Relaxed crystal structures

RbSn3As3 (Pnma), relaxed in HSE06:
{"group": "Pnma", "cell": {"a": 10.639, "b": 4.099, "c": 20.722}, "sites": [["Rb", "4c", 0.246, 0.25, 0.0497], ["Sn", "4c", -0.0219, 0.25, 0.6279], ["Sn", "4c", 0.357, 0.25, 0.3426], ["Sn", "4c", 0.3653, 0.25, 0.7432], ["As", "4c", -0.0072, 0.25, 0.8674], ["As", "4c", 0.1637, 0.25, 0.419], ["As", "4c", 0.2911, 0.25, 0.2209]]}

RbSn3As3 (Pnma), relaxed in HSEsol:
{"group": "Pnma", "cell": {"a": 10.372, "b": 4.072, "c": 19.732}, "sites": [["Rb", "4c", 0.2198, 0.25, 0.042], ["Sn", "4c", 0.013, 0.25, 0.6258], ["Sn", "4c", 0.3273, 0.25, 0.3464], ["Sn", "4c", 0.391, 0.25, 0.7413], ["As", "4c", 0.0205, 0.25, 0.8744], ["As", "4c", 0.1289, 0.25, 0.425], ["As", "4c", 0.269, 0.25, 0.2181]]}

SrSnN2 (Pna21), relaxed in HSE06:
{"group": "Pna2_1", "cell": {"a": 6.124, "b": 8.089, "c": 5.772}, "sites": [["Sr", "4a", 0.078, 0.1221, 0], ["Sn", "4a", 0.062, 0.6269, 0.0205], ["N", "4a", 0.0321, 0.5928, 0.3744], ["N", "4a", 0.1085, 0.1585, 0.445]]}
